Relaxed structures from a DFT study of one Pd atom on free-standing pristine monolayer GaS

They can include metastable forms and reference structures, such as a clean host or a free molecule. Learned potentials proposed many of the starting structures, and made any amorphous part.

A slab (Ga32PdS32), relaxed in r2SCAN+rVV10:
65
Lattice="14.3082 0 0 -7.1541 12.3913 0 0 0 19" pbc="T T F"
S 1.798 1.039 6.494
S 5.365 1.033 6.509
S 8.94 1.033 6.509
S 12.508 1.039 6.495
S -0.002 4.143 6.489
S 3.576 4.132 6.508
S 7.152 4.131 6.523
S 10.728 4.132 6.509
S -1.791 7.228 6.511
S 1.787 7.228 6.511
S 5.363 7.227 6.509
S 8.942 7.227 6.509
S -3.568 10.319 6.489
S -0.001 10.327 6.511
S 3.564 10.32 6.488
S 7.153 10.314 6.495
Ga -0.001 2.072 7.546
Ga -5.36 11.356 7.546
Ga 5.357 11.355 7.546
Ga 3.582 2.07 7.59
Ga 7.153 2.061 7.589
Ga 10.723 2.069 7.59
Ga -1.79 5.161 7.579
Ga 1.786 5.161 7.579
Ga 5.36 5.166 7.59
Ga 8.944 5.165 7.59
Ga -3.58 8.262 7.579
Ga -0.002 8.261 7.581
Ga 3.577 8.263 7.579
Ga 7.153 8.254 7.59
Ga -1.792 11.359 7.579
Ga 1.789 11.36 7.58
Ga -0.001 2.084 9.982
Ga 3.582 2.07 10.036
Ga 7.153 2.062 10.028
Ga 10.723 2.071 10.036
Ga -1.792 5.161 10.02
Ga 1.788 5.16 10.02
Ga 5.36 5.165 10.029
Ga 8.944 5.165 10.029
Ga -3.581 8.26 10.02
Ga -0.001 8.261 10.018
Ga 3.578 8.261 10.02
Ga 7.153 8.251 10.036
Ga -5.351 11.349 9.982
Ga 5.347 11.348 9.982
Ga -1.791 11.361 10.02
Ga 1.789 11.362 10.02
S 1.754 1.014 11.08
S 5.368 1.028 11.107
S 8.938 1.029 11.107
S 12.552 1.014 11.079
S -0.002 4.127 11.092
S 3.573 4.136 11.108
S 7.152 4.131 11.095
S 10.732 4.137 11.108
S -1.79 7.229 11.09
S 1.787 7.228 11.09
S 5.358 7.228 11.108
S 8.948 7.227 11.109
S -3.582 10.329 11.092
S -0.001 10.326 11.089
S 3.579 10.329 11.093
S 7.153 10.363 11.078
Pd 7.146 12.379 12.512

A slab (Ga32PdS32), relaxed in r2SCAN+rVV10:
65
Lattice="14.3082 0 0 -7.1541 12.3913 0 0 0 19" pbc="T T F"
S 1.777 1.052 6.587
S 5.353 1.053 6.588
S 8.93 1.056 6.586
S 12.508 1.055 6.636
S 3.566 4.148 6.588
S 7.142 4.149 6.591
S -0.009 4.162 6.583
S 10.724 4.155 6.583
S 5.357 7.245 6.587
S 8.938 7.249 6.584
S -1.796 7.25 6.604
S 1.784 7.257 6.586
S -3.577 10.341 6.583
S 0 10.347 6.586
S 7.145 10.344 6.636
S 3.59 10.36 6.642
Ga 0.003 2.104 7.666
Ga 3.565 2.084 7.666
Ga 7.14 2.084 7.664
Ga 10.703 2.1 7.672
Ga -1.798 5.181 7.671
Ga 1.782 5.191 7.659
Ga 5.352 5.181 7.664
Ga 8.933 5.184 7.659
Ga -3.589 8.283 7.671
Ga -0.002 8.286 7.667
Ga 3.574 8.272 7.672
Ga 7.148 8.258 7.672
Ga -5.353 11.381 7.666
Ga -1.791 11.378 7.659
Ga 1.774 11.39 7.672
Ga 5.377 11.391 7.72
Ga 0 2.13 10.098
Ga 3.55 2.076 10.107
Ga 7.129 2.083 10.104
Ga 10.656 2.139 10.108
Ga -1.801 5.183 10.112
Ga 1.781 5.196 10.098
Ga 5.346 5.171 10.104
Ga 8.934 5.184 10.097
Ga 7.157 8.199 10.108
Ga -3.589 8.279 10.112
Ga -0.003 8.285 10.106
Ga 3.562 8.265 10.106
Ga -5.333 11.365 10.098
Ga -1.787 11.375 10.098
Ga 1.762 11.382 10.106
Ga 5.348 11.375 10.157
S 1.753 1.038 11.179
S 5.344 1.049 11.175
S 8.912 1.054 11.191
S 12.479 1.226 11.177
S 3.558 4.143 11.175
S 7.141 4.149 11.17
S 0.006 4.181 11.185
S 10.702 4.185 11.197
S 1.778 7.246 11.185
S 5.346 7.231 11.191
S 8.953 7.215 11.197
S -1.793 7.252 11.173
S 7.278 10.233 11.177
S -3.553 10.345 11.185
S -0.013 10.347 11.185
S 3.525 10.323 11.174
Pd 6.108 11.815 12.417

A slab (Ga32PdS32), relaxed in r2SCAN+rVV10:
65
Lattice="14.3082 0 0 -7.1541 12.3913 0 0 0 19" pbc="T T F"
S 1.798 1.027 6.575
S 5.367 1.03 6.569
S 8.938 1.03 6.569
S 12.507 1.027 6.575
S -0.002 4.144 6.576
S 3.578 4.133 6.567
S 7.152 4.132 6.575
S 10.727 4.133 6.568
S -1.789 7.233 6.571
S 1.785 7.233 6.571
S 5.364 7.229 6.575
S 8.941 7.229 6.575
S -3.575 10.325 6.57
S -0.002 10.326 6.586
S 3.571 10.326 6.57
S 7.152 10.324 6.568
Ga -0.002 2.066 7.592
Ga 3.588 2.071 7.647
Ga 7.153 2.065 7.646
Ga 10.717 2.071 7.647
Ga -1.801 5.172 7.649
Ga 1.797 5.172 7.649
Ga 5.364 5.164 7.649
Ga 8.941 5.164 7.649
Ga -3.578 8.262 7.647
Ga 3.574 8.262 7.648
Ga 7.153 8.262 7.649
Ga -5.365 11.346 7.648
Ga 5.362 11.346 7.648
Ga -0.002 8.259 7.655
Ga -1.793 11.361 7.654
Ga 1.789 11.361 7.654
Ga -0.002 2.066 10.012
Ga 3.604 2.065 10.085
Ga 7.153 2.063 10.085
Ga 10.701 2.065 10.085
Ga -1.802 5.187 10.087
Ga 1.799 5.187 10.087
Ga 5.362 5.163 10.088
Ga 8.943 5.163 10.089
Ga -3.576 8.263 10.086
Ga -0.002 8.258 10.095
Ga 3.573 8.263 10.086
Ga 7.153 8.265 10.089
Ga -5.352 11.336 10.086
Ga 5.349 11.336 10.086
Ga -1.792 11.36 10.094
Ga 1.789 11.361 10.094
S 1.839 1.004 11.138
S 12.467 1.005 11.138
S -0.002 4.185 11.143
S 5.38 1.033 11.17
S 8.925 1.034 11.171
S 3.572 4.129 11.164
S 7.152 4.131 11.157
S 10.732 4.129 11.163
S -1.798 7.242 11.172
S 1.795 7.241 11.171
S 5.364 7.229 11.158
S 8.941 7.229 11.158
S -3.571 10.313 11.171
S -0.002 10.327 11.16
S 3.568 10.313 11.171
S 7.152 10.332 11.164
Pd 0.003 2.049 12.433

A slab (Ga32PdS32), relaxed in r2SCAN+rVV10:
65
Lattice="14.3082 0 0 -7.1541 12.3913 0 0 0 19" pbc="T T F"
S 1.848 1.069 6.999
S 12.457 1.067 7.002
S 7.152 10.256 6.998
S 5.365 1.038 7.227
S 8.94 1.039 7.227
S 3.581 4.128 7.227
S 7.152 4.13 7.186
S 10.723 4.128 7.226
S -0.002 4.151 7.208
S -1.79 7.229 7.205
S 1.786 7.228 7.204
S 5.369 7.224 7.227
S 8.936 7.224 7.226
S -3.561 10.316 7.207
S -0.002 10.326 7.205
S 3.558 10.316 7.208
Ga -0.001 2.039 8.127
Ga -5.391 11.372 8.125
Ga 5.387 11.371 8.128
Ga 3.529 2.039 8.269
Ga 10.775 2.039 8.269
Ga 7.152 2.081 8.285
Ga -1.802 5.168 8.284
Ga 1.798 5.168 8.285
Ga 5.377 5.155 8.284
Ga 8.927 5.155 8.284
Ga -3.58 8.249 8.284
Ga 3.577 8.248 8.284
Ga -0.001 8.261 8.282
Ga 7.153 8.314 8.269
Ga -1.781 11.366 8.286
Ga 1.777 11.366 8.286
Pd 0.001 -0.001 9.499
Ga 3.53 2.039 10.733
Ga 10.775 2.04 10.733
Ga 7.153 2.082 10.716
Ga -1.802 5.168 10.715
Ga 1.798 5.168 10.716
Ga 5.378 5.156 10.716
Ga 8.927 5.155 10.715
Ga -3.58 8.249 10.715
Ga 3.577 8.249 10.715
Ga -0.001 8.261 10.721
Ga 7.153 8.314 10.733
Ga -1.781 11.366 10.717
Ga 1.777 11.367 10.717
Ga -0.001 2.038 10.872
Ga -5.391 11.373 10.874
Ga 5.388 11.372 10.872
S 5.366 1.039 11.774
S 8.94 1.04 11.775
S 3.581 4.129 11.774
S 7.152 4.131 11.814
S 10.723 4.129 11.775
S -0.003 4.151 11.792
S -1.79 7.228 11.796
S 1.788 7.228 11.796
S 5.369 7.225 11.774
S 8.937 7.224 11.773
S -3.562 10.316 11.793
S -0.002 10.326 11.796
S 3.558 10.316 11.792
S 1.848 1.069 12.002
S 12.457 1.067 11.999
S 7.152 10.256 12.001

A slab (Ga32PdS32), relaxed in r2SCAN+rVV10:
65
Lattice="14.3082 0 0 -7.1541 12.3913 0 0 0 19" pbc="T T F"
Pd 6.541 11.801 6.833
S 7.68 9.898 6.956
S 5.383 1.044 7.521
S 1.802 1.076 7.51
S 12.46 1.256 7.492
S 0.025 4.181 7.532
S 3.587 4.154 7.523
S -1.758 7.216 7.525
S 1.797 7.249 7.542
S 5.336 7.23 7.512
S -3.446 10.334 7.516
S 0.018 10.331 7.541
S 8.913 1.034 7.574
S 7.16 4.135 7.552
S 10.728 4.126 7.563
S 8.999 7.121 7.564
S 3.511 10.341 7.557
Ga -5.404 11.269 8.393
Ga 7.185 8.261 8.482
Ga 0.01 2.119 8.592
Ga 3.599 2.085 8.581
Ga 7.125 2.084 8.635
Ga -1.781 5.167 8.619
Ga 1.809 5.188 8.611
Ga 5.368 5.178 8.604
Ga -3.545 8.259 8.572
Ga 0.005 8.267 8.617
Ga 3.576 8.271 8.619
Ga -1.744 11.382 8.622
Ga 10.64 2.105 8.671
Ga 8.951 5.123 8.661
Ga 1.747 11.362 8.658
Ga 5.185 11.449 8.69
Ga 7.143 8.288 10.941
Ga -5.408 11.339 10.862
Ga -0.004 2.086 11.023
Ga 3.587 2.075 11.017
Ga 1.794 5.175 11.048
Ga 5.364 5.168 11.043
Ga -3.569 8.265 11.001
Ga -1.784 11.384 11.049
Ga 7.132 2.081 11.078
Ga 10.71 2.087 11.107
Ga -1.79 5.173 11.061
Ga 8.932 5.155 11.083
Ga -0.006 8.272 11.059
Ga 3.57 8.27 11.054
Ga 1.761 11.37 11.094
Ga 5.333 11.378 11.116
S 1.782 0.991 12.009
S -3.626 10.352 12.02
S 5.345 1.044 12.144
S 12.523 1.061 12.138
S 0.007 4.136 12.122
S 3.574 4.132 12.117
S -1.799 7.242 12.125
S 1.788 7.237 12.13
S 5.386 7.253 12.079
S 8.922 7.264 12.059
S 7.155 10.336 12.054
S 8.922 1.046 12.163
S 7.135 4.143 12.157
S 10.734 4.152 12.167
S -0.024 10.328 12.156
S 3.555 10.328 12.158

A slab (Ga32PdS32), relaxed in r2SCAN+rVV10:
65
Lattice="14.3082 0 0 -7.1541 12.3913 0 0 0 19" pbc="T T F"
S 7.154 10.328 7.017
S 5.36 1.03 7.221
S 8.944 1.03 7.219
S 1.789 1.063 7.164
S 12.517 1.063 7.163
S -0.002 4.127 7.22
S 3.577 4.13 7.207
S 7.152 4.134 7.22
S 10.728 4.13 7.207
S -1.792 7.23 7.221
S 1.789 7.229 7.22
S 5.339 7.211 7.164
S 8.967 7.212 7.162
S -3.551 10.312 7.164
S -0.001 10.327 7.206
S 3.548 10.312 7.164
Ga 7.153 8.17 8.213
Ga -5.287 11.405 8.217
Ga 5.284 11.404 8.215
Ga -0.002 2.05 8.279
Ga 3.566 2.069 8.282
Ga 7.153 2.065 8.286
Ga 10.739 2.068 8.281
Ga -1.794 5.161 8.283
Ga 1.79 5.161 8.284
Ga 5.357 5.169 8.282
Ga 8.948 5.17 8.282
Ga -3.592 8.268 8.278
Ga -0.001 8.265 8.285
Ga 3.589 8.268 8.278
Ga -1.792 11.348 8.283
Ga 1.788 11.349 8.283
Pd 7.154 10.327 9.498
Ga -0.001 2.051 10.723
Ga 3.566 2.069 10.722
Ga 7.154 2.066 10.72
Ga 10.739 2.069 10.722
Ga -1.793 5.162 10.718
Ga 1.791 5.162 10.718
Ga 5.357 5.17 10.723
Ga 8.948 5.171 10.722
Ga -3.592 8.269 10.722
Ga -0.001 8.266 10.719
Ga 3.59 8.27 10.722
Ga -1.792 11.349 10.723
Ga 1.789 11.35 10.723
Ga 7.154 8.171 10.783
Ga -5.29 11.404 10.787
Ga 5.287 11.405 10.785
S 5.361 1.031 11.784
S 8.945 1.032 11.786
S 1.788 1.063 11.839
S 12.517 1.063 11.838
S -0.002 4.129 11.781
S 3.576 4.13 11.798
S 7.152 4.135 11.785
S 10.728 4.131 11.796
S -1.792 7.23 11.782
S 1.791 7.23 11.781
S 5.34 7.214 11.838
S 8.967 7.213 11.839
S -3.553 10.312 11.839
S -0.001 10.328 11.798
S 3.55 10.313 11.838
S 7.154 10.327 11.983
